Relaxed structures from a DFT study of these cases:
- an O vacancy with added 2 F near the interface of HfO2/SiO2 on Si0.75Ge0.25(001) strained to Si
- an O vacancy near the interface of HfO2/SiO2 on Si0.75Ge0.25(001) strained to Si

They can include metastable forms and reference structures, such as a clean host or a free molecule. Learned potentials proposed many of the starting structures, and made any amorphous part.

A periodic cell (F2Ge22H4Hf33O129Si100, charge +1, net moment 1 μB), relaxed in r2SCAN:
290
Lattice="10.8885 0 0 0 10.8885 0 1.0626 -0.3853 38.1647" pbc="T T T"
O 2.844 2.762 0.086
O 8.312 8.132 0.137
Si 4.049 3.861 0.213
Si 9.477 9.268 0.193
Si 1.594 1.745 0.317
Si 2.001 7.052 0.28
Si 4.075 9.382 0.258
Si 7.206 6.975 0.393
Si 7.506 1.798 0.471
Si 9.148 3.565 0.469
Ge 2.83 0.049 1.518
Si 0.249 8.133 1.479
Si 8.517 0.049 1.622
Si 5.681 2.769 1.589
Si 3.072 5.502 1.625
Ge 5.588 8.175 1.615
Ge 8.307 5.38 1.716
Ge 0.066 2.747 1.753
Si 4.298 1.366 2.91
Si 9.816 6.781 2.933
Si 1.524 9.513 2.945
Ge 7.021 9.608 2.948
Ge 1.559 4.205 2.975
Si 6.919 4.082 3.112
Si 4.336 6.8 3.091
Si 9.767 1.286 3.16
Si 5.613 0.034 4.348
Ge 2.935 2.727 4.324
Si 2.911 8.192 4.345
Ge 8.411 8.15 4.312
Si 8.344 2.704 4.406
Si 0.202 5.499 4.41
Si 0.263 10.831 4.443
Si 5.651 5.461 4.486
Si 6.973 1.357 5.73
Si 9.736 4.085 5.75
Si 1.566 6.843 5.728
Si 4.287 9.538 5.738
Si 9.743 9.508 5.745
Si 1.595 1.356 5.765
Si 4.261 4.09 5.755
Si 7.053 6.816 5.777
Si 2.968 0.035 7.132
Ge 8.357 -0.008 7.106
Si 0.213 2.715 7.115
Ge 5.605 2.7 7.122
Ge 2.908 5.468 7.125
Si 8.402 5.455 7.133
Ge 11.067 8.135 7.141
Si 5.676 8.181 7.11
Si 9.742 1.36 8.487
Si 1.547 4.079 8.501
Ge 6.997 4.1 8.511
Si 4.347 6.802 8.479
Si 7.005 9.521 8.521
Ge 1.569 9.562 8.503
Si 4.288 1.352 8.566
Si 9.707 6.785 8.554
Si 5.689 -0.002 9.906
Si 11.034 -0.005 9.878
Ge 8.356 2.674 9.919
Si 2.94 2.775 9.876
Si 5.624 5.446 9.909
Si 11.079 5.419 9.874
Ge 3.016 8.178 9.867
Si 8.349 8.171 9.905
Si 1.544 1.379 11.114
Si 9.707 4.095 11.246
Si 1.616 6.77 11.158
Si 6.964 6.825 11.249
Si 4.31 4.087 11.329
Si 4.373 9.544 11.278
Si 9.682 9.53 11.309
Si 7.004 1.299 11.368
Ge 2.958 0.099 12.495
Ge 11.032 2.633 12.527
Si 11.223 8.191 12.488
Si 2.937 5.522 12.622
Si 5.676 2.698 12.725
Ge 8.283 5.45 12.651
Si 8.339 -0.054 12.808
Ge 5.635 8.117 12.758
Si 10.034 6.635 13.716
Ge 1.585 4.026 13.837
Si 1.635 9.586 13.853
Si 4.277 1.341 14.065
Si 9.739 1.324 14.072
Si 6.955 4.084 14.147
Si 4.136 6.868 14.166
Ge 6.897 9.546 14.34
F 9.538 7.993 15.017
Si 2.643 2.498 15.245
Si 10.954 5.142 15.21
Si 0.522 0.177 15.28
Si 8.674 2.971 15.337
Si 5.188 5.153 15.307
Si 3.191 8.739 15.376
Si 4.956 10.427 15.424
O 1.571 1.354 15.725
O 9.792 4.113 15.771
F 7.576 6.661 15.784
Si 8.123 8.149 15.923
H 0.736 5.877 16.299
O 3 3.329 16.592
O 8.143 2.223 16.683
O 11.13 10.248 16.678
H 5.254 -0.048 16.824
O 2.385 8.636 16.832
O 5.261 5.539 16.901
O 8.703 8.249 17.41
Si 1.222 9.412 17.694
Si 2.556 3.462 18.149
O 6.425 3.553 18.074
Si 7.833 2.752 18.19
O 1.032 4.073 18.236
O 9.989 6.006 18.172
Si 5.33 4.721 18.303
O 11.143 8.347 18.439
Si 9.731 7.57 18.514
O 9.19 3.551 18.631
O 3.805 4.334 18.746
O 2.661 2.003 18.802
Si 10.46 4.572 18.83
O 1.95 10.357 18.778
O 7.468 1.524 19.147
O 5.973 5.621 19.476
Si 2.048 0.813 19.698
O 8.972 7.735 19.936
O 11.426 1.304 20.053
O 6.673 10.083 20.168
Si 7.528 0.565 20.444
O 10.681 4.805 20.396
O 9.122 0.274 20.635
O 2.911 0.581 21.032
Si 6.394 5.22 21
Si 10.385 1.057 21.244
O 7.832 4.55 21.253
Si 9.177 8.021 21.52
Hf 5.993 8.821 21.516
O 5.271 4.19 21.591
O 6.404 6.688 21.704
O 7.054 1.238 21.822
O 3.225 5.77 21.833
O 10.347 8.996 21.815
Hf 9.707 4.485 22.034
O 4.144 8.23 22.026
O 10.026 2.446 22.075
O 2.852 3.146 22.316
O 9.323 6.605 22.344
O 1.54 7.727 22.318
O 7.836 8.607 22.319
Si 3.874 4.381 22.356
O 11.063 0.313 22.512
Si 3.001 7.203 22.539
O 5.367 10.298 22.758
Hf 3.148 1.047 22.953
O 11.288 4.825 23.323
Hf 0.703 9.258 23.327
O 2.594 9.971 23.459
Hf 7.558 6.651 23.564
Hf 6.572 0.858 23.719
O 4.892 1.966 23.763
O 1.6 1.826 23.913
O 3.827 4.61 24.013
O 6.454 5.008 23.989
Hf 10.435 1.552 24.146
O 8.85 4.862 24.143
O 8.406 1.981 24.18
O 3.334 7.224 24.213
O 5.856 7.625 24.234
Hf 4.425 9.213 24.325
Hf 1.842 3.839 24.356
O 11.46 7.839 24.839
Hf 10.42 6.045 24.915
O 10.639 10.61 24.908
O 8.729 7.467 24.99
O 6.22 10.151 25.065
O 3.715 0.333 25.241
Hf 7.489 3.606 25.191
Hf 5.02 5.92 25.161
O 10.997 3.081 25.433
O 1.372 5.488 25.641
O 6.572 1.673 25.72
Hf 4.531 2.197 25.904
O 2.712 3.02 26.076
O 5.574 4.011 26.1
Hf 2.146 7.321 26.192
O 3.707 8.774 26.217
O 6.698 6.262 26.484
O 3.746 6.024 26.681
O 8.598 9.773 26.703
O 9.791 5.995 26.79
Hf 6.812 -0.25 26.936
O 1.45 0.777 27.02
Hf 8.289 7.588 26.978
O 1.27 9.12 27.047
Hf 10.514 10.423 26.968
O 7.988 3.753 27.078
Hf 3.01 10.475 27.094
O 9.917 1.456 27.196
Hf 0.931 2.715 27.335
O 4.686 0.887 27.53
O 6.491 8.805 27.725
Hf 6.501 4.911 28.062
O 1.938 6.903 28.248
O 9.96 7.942 28.207
O 7.262 1.127 28.362
O 10.382 3.908 28.374
Hf 8.87 2.49 28.549
O 2.233 3.787 28.492
O 4.896 3.66 28.618
Hf 3.37 5.467 28.667
O 8.012 6.167 28.72
Hf 9.946 5.846 28.929
O 5.216 6.38 29.013
O 2.756 9.719 29.047
O 10.61 10.333 29.044
Hf 0.822 8.507 29.154
Hf 5.592 1.878 29.37
O 0.914 1.861 29.512
O 7.289 3.463 29.57
Hf 5.758 8.318 29.558
O 5.406 10.47 29.822
O 3.724 1.498 30.064
O 11.064 6.924 30.288
O 9.268 1.876 30.444
Hf 2.349 2.957 30.368
O 7.375 8.186 30.532
O 2.902 5.102 30.551
Hf 3.609 10.355 30.691
Hf 10.89 0.484 30.756
O 9.524 4.662 30.899
O 4.394 8.457 31.055
O 0.895 9.353 31.059
O 5.84 2.497 31.401
Hf 7.917 3.234 31.561
O 1.937 0.847 31.764
O 1.041 3.679 31.813
Si 10.562 4.494 32.116
Si 7.697 8.392 32.102
O 3.485 3.365 32.239
O 7.059 4.921 32.228
Hf 11.148 7.855 32.306
O 9.867 0.085 32.442
O 2.377 7.2 32.424
O 9.156 7.831 32.377
O 7.445 9.942 32.463
Hf 2.498 5.172 32.62
Si 4.819 2.588 32.673
O 7.787 1.695 32.796
O 11.217 5.8 32.792
O 6.482 7.581 32.917
O 3.2 9.824 32.863
O 4.252 1.102 33.044
Si 8.39 0.233 33.077
O 4.707 5.929 33.101
Hf 4.039 7.937 33.122
Si 2.737 0.463 33.151
O 9.736 3.571 33.21
Si 6.357 5.927 33.243
O 5.431 3.308 34.004
O 11.192 8.71 34.096
O 1.911 0.767 34.467
O 2.419 5.168 34.583
O 8.243 0.042 34.701
O 7.17 5.824 34.657
Si 9.96 3.417 34.869
O 3.4 7.586 34.981
O 11.489 2.872 35.208
O 8.773 2.487 35.418
O 9.623 4.895 35.416
O 9.247 7.454 35.401
O 3.473 2.532 35.485
Si 5.1 2.784 35.526
Si 10.747 8.121 35.519
Si 1.939 1.954 35.578
Si 8.476 6.044 35.605
Si 2.422 6.422 35.597
Si 7.787 1.219 35.704
O 6.175 1.55 35.67
O 11.806 6.957 35.895
O 5.437 3.782 36.777
O 10.804 9.201 36.767
O 1.844 1.264 37.044
O 2.836 5.839 37.065
O 7.862 5.966 37.111
O 8.112 0.746 37.209
H 5.795 9.569 37.22
H 10.721 3.625 37.325
O 4.023 7.897 37.958

A periodic cell (F2Ge22H4Hf33O129Si100, charge +2), relaxed in r2SCAN:
290
Lattice="10.8885 0 0 0 10.8885 0 1.0626 -0.3853 38.1647" pbc="T T T"
O 2.845 2.769 0.102
Si 4.052 3.866 0.21
O 8.312 8.14 0.153
Si 9.48 9.273 0.191
Si 1.594 1.751 0.314
Si 2.005 7.056 0.276
Si 4.077 9.39 0.256
Si 7.208 6.979 0.391
Si 7.51 1.803 0.467
Si 9.15 3.572 0.467
Ge 2.831 0.056 1.517
Si 0.252 8.136 1.479
Si 8.522 0.056 1.621
Si 5.684 2.775 1.589
Si 3.078 5.509 1.625
Ge 5.589 8.18 1.613
Ge 8.308 5.385 1.717
Ge 0.066 2.752 1.753
Si 4.3 1.371 2.908
Si 9.818 6.785 2.932
Si 1.526 9.519 2.944
Ge 7.022 9.615 2.943
Ge 1.56 4.212 2.971
Si 6.921 4.088 3.115
Si 4.34 6.807 3.094
Si 9.769 1.293 3.162
Si 5.614 0.04 4.346
Ge 2.935 2.732 4.322
Si 2.913 8.199 4.346
Ge 8.411 8.157 4.308
Si 8.347 2.711 4.408
Si 0.204 5.503 4.409
Si 0.265 10.837 4.444
Si 5.656 5.469 4.492
Si 6.974 1.363 5.727
Si 1.568 6.848 5.726
Si 4.289 9.546 5.739
Si 9.743 9.512 5.741
Si 1.597 1.363 5.768
Si 4.259 4.096 5.752
Si 9.74 4.091 5.752
Si 7.059 6.827 5.783
Si 2.97 0.041 7.136
Ge 8.356 -0.005 7.101
Si 0.214 2.721 7.121
Ge 5.605 2.707 7.117
Ge 2.907 5.473 7.125
Si 8.415 5.466 7.139
Ge 11.068 8.14 7.138
Si 5.676 8.191 7.116
Si 9.74 1.359 8.483
Si 1.547 4.088 8.508
Ge 6.997 4.111 8.504
Si 4.343 6.808 8.479
Si 7.008 9.533 8.527
Ge 1.568 9.564 8.503
Si 4.292 1.362 8.567
Si 9.724 6.793 8.566
Si 5.694 0.016 9.912
Si 11.033 -0.002 9.877
Ge 8.352 2.68 9.906
Si 2.941 2.781 9.878
Si 11.099 5.432 9.9
Si 5.625 5.457 9.905
Ge 3.009 8.176 9.872
Si 8.357 8.179 9.906
Si 1.543 1.383 11.109
Si 9.707 4.087 11.232
Si 1.637 6.778 11.209
Si 6.965 6.834 11.244
Si 4.315 4.1 11.328
Si 9.685 9.532 11.313
Si 4.361 9.562 11.266
Si 7.004 1.326 11.377
Ge 2.941 0.095 12.496
Ge 11.037 2.641 12.519
Si 11.208 8.189 12.518
Ge 8.284 5.444 12.63
Si 5.646 2.708 12.739
Si 2.97 5.509 12.67
Ge 5.646 8.155 12.737
Si 8.352 -0.024 12.797
Si 10.03 6.599 13.715
Ge 1.572 4.027 13.852
Si 1.629 9.586 13.869
Si 4.244 1.347 14.065
Si 9.759 1.327 14.066
Si 7 4.048 14.148
Si 4.162 6.933 14.187
Ge 6.858 9.634 14.317
F 9.383 7.888 15.018
Si 10.956 5.143 15.237
Si 0.512 0.171 15.292
Si 2.614 2.49 15.256
Si 8.709 2.94 15.367
Si 5.658 5.593 15.357
Si 3.179 8.774 15.415
Si 4.931 10.471 15.455
O 1.556 1.347 15.752
O 9.793 4.112 15.795
F 7.239 6.749 15.754
Si 8.029 8.231 15.935
H 0.737 5.895 16.313
O 3.025 3.344 16.566
O 8.173 2.171 16.69
O 11.09 10.235 16.673
H 5.266 0 16.844
O 2.357 8.641 16.848
O 5.244 5.528 16.9
O 8.61 8.132 17.406
Si 1.175 9.405 17.709
O 6.456 3.554 17.992
Si 2.564 3.44 18.132
Si 7.843 2.72 18.196
O 1.042 4.056 18.216
O 9.972 5.96 18.167
Si 5.346 4.682 18.312
O 11.081 8.323 18.398
Si 9.692 7.515 18.522
O 9.205 3.506 18.63
O 3.823 4.3 18.729
O 2.658 1.968 18.752
Si 10.469 4.536 18.842
O 1.891 10.346 18.793
O 7.415 1.521 19.152
O 5.999 5.585 19.463
Si 2.038 0.813 19.703
O 8.945 7.706 19.934
O 11.432 1.339 20.06
O 6.677 10.064 20.166
Si 7.523 0.549 20.448
O 10.697 4.783 20.396
O 9.129 0.29 20.586
O 2.918 0.58 21.018
Si 6.409 5.21 21.007
Si 10.378 1.065 21.24
O 7.845 4.533 21.237
Si 9.175 8.015 21.52
Hf 5.989 8.819 21.537
O 5.275 4.187 21.582
O 6.421 6.685 21.688
O 7.069 1.212 21.831
O 3.225 5.76 21.821
O 10.358 8.985 21.773
Hf 9.713 4.481 22.048
O 4.137 8.216 21.965
O 10.016 2.445 22.076
O 2.866 3.134 22.306
O 9.324 6.599 22.338
O 1.54 7.718 22.303
O 7.846 8.608 22.324
Si 3.878 4.376 22.353
O 11.04 0.303 22.504
Si 3.004 7.2 22.52
O 5.349 10.301 22.764
Hf 3.16 1.041 22.954
O 11.297 4.822 23.319
Hf 0.701 9.249 23.311
O 2.591 9.963 23.445
Hf 7.565 6.659 23.571
Hf 6.574 0.849 23.734
O 4.899 1.965 23.767
O 1.6 1.817 23.896
O 3.828 4.61 24.006
O 6.46 5.013 23.976
O 8.856 4.858 24.135
Hf 10.436 1.541 24.152
O 8.407 1.975 24.182
O 3.342 7.232 24.194
O 5.856 7.635 24.207
Hf 4.417 9.22 24.34
Hf 1.846 3.83 24.355
O 11.465 7.832 24.827
Hf 10.425 6.039 24.918
O 10.645 10.599 24.904
O 8.739 7.466 24.99
O 6.219 10.146 25.07
O 3.713 0.326 25.233
Hf 7.489 3.604 25.186
Hf 5.022 5.922 25.15
O 11.003 3.076 25.427
O 1.378 5.482 25.637
O 6.575 1.67 25.725
Hf 4.535 2.195 25.911
O 2.714 3.013 26.07
O 5.574 4.011 26.084
Hf 2.147 7.316 26.19
O 3.708 8.769 26.221
O 6.702 6.261 26.468
O 3.751 6.023 26.671
O 8.598 9.771 26.702
O 9.798 5.991 26.79
Hf 6.811 -0.257 26.947
O 1.451 0.775 27.017
Hf 8.293 7.588 26.981
O 1.27 9.115 27.044
Hf 10.514 10.42 26.968
O 7.989 3.751 27.071
Hf 3.006 10.471 27.098
O 9.918 1.454 27.19
Hf 0.932 2.712 27.337
O 4.687 0.877 27.527
O 6.497 8.794 27.726
Hf 6.503 4.91 28.054
O 1.939 6.898 28.243
O 9.96 7.939 28.208
O 7.264 1.123 28.364
O 10.383 3.905 28.373
Hf 8.871 2.487 28.547
O 2.238 3.781 28.489
O 4.901 3.649 28.598
Hf 3.37 5.463 28.662
O 8.012 6.166 28.712
Hf 9.946 5.843 28.931
O 5.218 6.372 29.006
O 2.754 9.716 29.046
O 10.612 10.331 29.041
Hf 0.823 8.504 29.154
Hf 5.595 1.876 29.369
O 0.916 1.858 29.509
O 7.291 3.464 29.565
Hf 5.762 8.309 29.56
O 5.408 10.461 29.814
O 3.728 1.495 30.063
O 11.067 6.921 30.287
O 9.269 1.875 30.442
Hf 2.351 2.953 30.368
O 2.908 5.098 30.547
O 7.379 8.18 30.535
Hf 3.613 10.351 30.689
Hf 10.892 0.481 30.755
O 9.525 4.662 30.899
O 4.396 8.452 31.054
O 0.895 9.352 31.058
O 5.843 2.497 31.399
Hf 7.919 3.233 31.559
O 1.94 0.848 31.763
O 1.044 3.68 31.811
Si 10.565 4.495 32.115
Si 7.7 8.391 32.105
O 3.487 3.364 32.239
O 7.062 4.92 32.231
Hf 11.15 7.853 32.305
O 9.869 0.086 32.442
O 2.381 7.2 32.424
O 9.159 7.831 32.383
O 7.447 9.942 32.464
Hf 2.502 5.172 32.617
Si 4.822 2.587 32.671
O 7.79 1.697 32.798
O 11.221 5.799 32.793
O 6.484 7.581 32.92
O 3.204 9.824 32.861
O 4.256 1.103 33.047
Si 8.393 0.234 33.076
Si 2.741 0.463 33.148
O 4.709 5.928 33.102
Hf 4.043 7.937 33.121
O 9.741 3.571 33.21
Si 6.359 5.927 33.244
O 5.434 3.308 34.003
O 11.199 8.707 34.098
O 1.917 0.768 34.467
O 2.419 5.168 34.583
O 8.247 0.043 34.702
O 7.172 5.824 34.659
Si 9.964 3.418 34.867
O 3.404 7.586 34.984
O 11.492 2.873 35.214
O 8.779 2.489 35.424
O 9.627 4.895 35.42
O 9.252 7.455 35.409
O 3.477 2.533 35.494
Si 5.104 2.785 35.523
Si 10.753 8.119 35.519
Si 1.943 1.956 35.575
Si 8.48 6.044 35.603
Si 2.425 6.423 35.594
Si 7.791 1.222 35.701
O 6.179 1.553 35.676
O 11.812 6.96 35.907
O 5.439 3.783 36.779
O 10.806 9.203 36.769
O 1.845 1.268 37.046
O 2.843 5.84 37.066
O 7.867 5.967 37.113
O 8.113 0.749 37.211
H 5.8 9.578 37.222
H 10.732 3.64 37.33
O 4.023 7.906 37.964

A periodic cell (F2Ge22H4Hf33O129Si100), relaxed in r2SCAN:
290
Lattice="10.8885 0 0 0 10.8885 0 1.0626 -0.3853 38.1647" pbc="T T T"
O 2.86 2.77 0.067
O 8.331 8.137 0.117
Si 4.063 3.871 0.212
Si 9.491 9.279 0.191
Si 1.612 1.754 0.32
Si 2.018 7.065 0.283
Si 4.093 9.391 0.252
Si 7.222 6.986 0.394
Si 7.522 1.808 0.474
Si 9.166 3.574 0.465
Ge 2.852 0.058 1.514
Si 0.267 8.148 1.477
Si 8.534 0.059 1.621
Si 5.698 2.782 1.586
Si 3.089 5.514 1.623
Ge 5.608 8.191 1.613
Ge 8.329 5.393 1.711
Ge 0.086 2.762 1.752
Si 4.32 1.377 2.908
Si 9.838 6.793 2.931
Si 1.545 9.526 2.943
Ge 1.58 4.217 2.977
Ge 7.042 9.619 2.95
Si 6.941 4.094 3.108
Si 4.357 6.812 3.087
Si 9.788 1.297 3.157
Si 5.636 0.048 4.348
Ge 2.961 2.74 4.324
Si 2.933 8.204 4.343
Ge 8.435 8.163 4.313
Si 0.286 -0.043 4.44
Si 8.366 2.716 4.403
Si 0.225 5.514 4.41
Si 5.675 5.475 4.479
Si 6.997 1.372 5.73
Si 9.759 4.098 5.748
Si 1.59 6.857 5.728
Si 9.769 9.523 5.743
Si 4.31 9.551 5.737
Si 1.62 1.369 5.763
Si 4.289 4.106 5.752
Si 7.075 6.828 5.773
Ge 8.384 0.008 7.103
Si 2.993 0.051 7.131
Si 0.242 2.729 7.111
Ge 5.631 2.718 7.122
Ge 2.938 5.482 7.121
Si 8.424 5.468 7.131
Ge 0.205 8.152 7.141
Si 5.701 8.193 7.107
Si 9.772 1.376 8.485
Si 1.579 4.091 8.494
Ge 7.025 4.115 8.515
Si 4.376 6.814 8.478
Si 9.732 6.799 8.55
Si 7.031 9.535 8.516
Ge 1.598 9.578 8.504
Si 4.314 1.37 8.564
Si 5.719 0.015 9.896
Si 11.064 0.013 9.878
Ge 8.393 2.69 9.918
Si 2.968 2.792 9.878
Si 11.111 5.433 9.861
Si 5.65 5.459 9.912
Ge 3.047 8.197 9.864
Si 8.373 8.185 9.901
Si 1.574 1.394 11.12
Si 1.644 6.783 11.147
Si 9.749 4.114 11.239
Si 6.994 6.84 11.247
Si 4.335 4.1 11.338
Si 9.71 9.546 11.304
Si 4.411 9.56 11.272
Si 7.033 1.315 11.36
Ge 3.002 0.115 12.492
Ge 11.063 2.655 12.534
Si 0.361 8.204 12.479
Ge 8.308 5.445 12.638
Si 2.97 5.557 12.621
Si 5.726 2.721 12.723
Si 8.371 -0.036 12.805
Ge 5.644 8.115 12.757
Si 10.06 6.636 13.69
Ge 1.635 4.045 13.838
Si 1.67 9.594 13.836
Si 4.319 1.369 14.056
Si 9.757 1.351 14.079
Si 6.939 4.157 14.151
Si 4.216 6.823 14.193
Ge 6.925 9.548 14.318
F 9.553 7.978 15.027
Si 2.719 2.546 15.248
Si 10.976 5.145 15.193
Si 0.57 0.206 15.254
Si 8.657 3.022 15.303
Si 4.969 4.891 15.301
Si 3.228 8.716 15.34
Si 4.978 10.427 15.393
O 1.628 1.369 15.679
O 9.808 4.129 15.767
F 7.569 6.66 15.808
Si 8.124 8.143 15.903
H 0.738 5.886 16.293
O 8.096 2.294 16.659
O 2.942 3.289 16.673
O 11.173 10.274 16.658
H 5.278 -0.056 16.797
O 2.411 8.629 16.807
O 5.216 5.416 16.886
O 8.697 8.272 17.401
Si 1.247 9.406 17.656
Si 7.805 2.747 18.185
Si 2.515 3.45 18.209
O 6.365 3.486 18.211
O 9.97 6.018 18.172
O 0.992 4.063 18.286
Si 5.277 4.686 18.312
O 11.149 8.352 18.406
Si 9.729 7.589 18.487
O 9.147 3.566 18.651
O 3.758 4.323 18.819
Si 10.419 4.583 18.831
O 1.97 10.328 18.775
O 2.623 2.002 18.89
O 7.54 1.459 19.106
O 5.929 5.622 19.472
Si 2.015 0.769 19.709
O 8.984 7.753 19.926
O 11.374 1.217 20.047
O 6.637 10.074 20.164
Si 7.501 0.554 20.432
O 10.634 4.826 20.404
O 9.072 0.223 20.724
Si 6.358 5.208 20.983
O 2.859 0.536 21.062
Si 10.355 1.019 21.259
O 7.798 4.547 21.271
Si 9.162 8.011 21.512
Hf 5.971 8.8 21.495
O 5.247 4.176 21.598
O 6.367 6.671 21.707
O 6.988 1.257 21.788
O 3.201 5.759 21.845
O 10.324 8.983 21.851
Hf 9.676 4.467 22.026
O 10.015 2.426 22.074
O 4.125 8.222 22.067
O 2.821 3.135 22.327
O 9.301 6.593 22.341
O 1.52 7.714 22.338
O 7.808 8.587 22.303
Si 3.85 4.366 22.357
O 11.056 0.302 22.534
Si 2.979 7.188 22.555
O 5.362 10.276 22.751
Hf 3.114 1.032 22.959
O 11.262 4.81 23.328
Hf 0.684 9.248 23.345
Hf 7.536 6.629 23.549
O 2.577 9.955 23.484
Hf 6.547 0.855 23.69
O 4.866 1.953 23.757
O 1.577 1.819 23.931
O 3.809 4.593 24.018
O 6.432 4.99 24
Hf 10.415 1.544 24.15
O 8.827 4.852 24.148
O 8.384 1.971 24.168
O 3.313 7.202 24.23
O 5.841 7.603 24.247
Hf 4.418 9.193 24.316
Hf 1.82 3.832 24.356
Hf 10.399 6.035 24.91
O 11.436 7.83 24.857
O 10.618 10.605 24.921
O 8.702 7.452 24.984
O 6.203 10.147 25.055
O 3.698 0.328 25.248
Hf 7.471 3.594 25.192
Hf 5.002 5.905 25.167
O 10.975 3.074 25.442
O 1.351 5.48 25.644
O 6.553 1.666 25.709
Hf 4.512 2.188 25.895
O 2.694 3.013 26.081
O 5.558 4 26.114
Hf 2.131 7.311 26.194
O 3.693 8.765 26.216
O 6.679 6.256 26.496
O 3.729 6.011 26.689
O 8.582 9.764 26.701
O 9.77 5.988 26.788
Hf 6.798 -0.251 26.921
O 1.436 0.769 27.029
Hf 8.273 7.58 26.97
Hf 10.498 10.412 26.974
O 7.972 3.745 27.08
O 1.259 9.115 27.052
Hf 2.999 10.467 27.09
O 9.903 1.445 27.202
Hf 0.92 2.708 27.337
O 4.673 0.887 27.531
O 6.47 8.808 27.722
Hf 6.489 4.905 28.068
O 9.951 7.939 28.2
O 1.925 6.897 28.253
O 7.247 1.124 28.356
O 10.368 3.903 28.374
Hf 8.857 2.485 28.549
O 2.218 3.786 28.497
O 4.881 3.664 28.637
Hf 3.36 5.463 28.673
O 8.001 6.162 28.724
Hf 9.934 5.843 28.924
O 5.205 6.381 29.019
O 2.749 9.712 29.048
O 10.596 10.327 29.052
Hf 0.812 8.502 29.155
Hf 5.58 1.871 29.37
O 0.905 1.858 29.518
O 7.28 3.457 29.573
Hf 5.748 8.32 29.556
O 5.396 10.473 29.829
O 3.711 1.494 30.064
O 11.05 6.922 30.286
O 9.258 1.87 30.444
Hf 2.34 2.955 30.37
O 7.367 8.193 30.528
O 2.889 5.099 30.557
Hf 3.595 10.352 30.693
Hf 10.882 0.481 30.759
O 9.518 4.656 30.899
O 4.385 8.456 31.054
O 0.893 9.349 31.06
O 5.832 2.491 31.401
Hf 7.909 3.23 31.562
O 1.93 0.842 31.768
O 1.034 3.672 31.818
Si 10.555 4.489 32.117
Si 7.691 8.392 32.098
O 3.48 3.362 32.241
O 7.053 4.919 32.226
Hf 11.143 7.851 32.307
O 9.86 0.084 32.446
O 2.372 7.195 32.423
O 9.15 7.83 32.371
O 7.441 9.94 32.466
Hf 2.49 5.168 32.626
Si 4.814 2.584 32.675
O 7.78 1.691 32.795
O 11.212 5.796 32.791
O 6.477 7.579 32.912
O 3.194 9.821 32.865
O 4.248 1.098 33.043
Si 8.384 0.232 33.082
O 4.705 5.927 33.103
Hf 4.035 7.934 33.121
Si 2.733 0.459 33.155
O 9.729 3.569 33.21
Si 6.355 5.925 33.244
O 5.432 3.305 34.001
O 11.189 8.712 34.091
O 1.91 0.765 34.471
O 2.418 5.172 34.586
O 8.238 0.043 34.704
O 7.172 5.826 34.654
Si 9.959 3.418 34.871
O 3.396 7.59 34.977
O 11.49 2.871 35.2
O 8.77 2.488 35.413
O 9.623 4.899 35.41
O 9.248 7.458 35.39
O 3.473 2.537 35.474
Si 5.101 2.788 35.528
Si 10.746 8.127 35.519
Si 1.942 1.956 35.582
Si 8.478 6.049 35.607
Si 2.421 6.427 35.602
Si 7.786 1.221 35.711
O 6.175 1.551 35.67
O 11.803 6.96 35.886
O 5.444 3.793 36.768
O 10.812 9.211 36.758
O 1.853 1.269 37.045
O 2.839 5.851 37.066
O 7.868 5.976 37.109
O 8.119 0.752 37.211
H 5.808 9.574 37.208
H 10.733 3.627 37.316
O 4.045 7.902 37.945
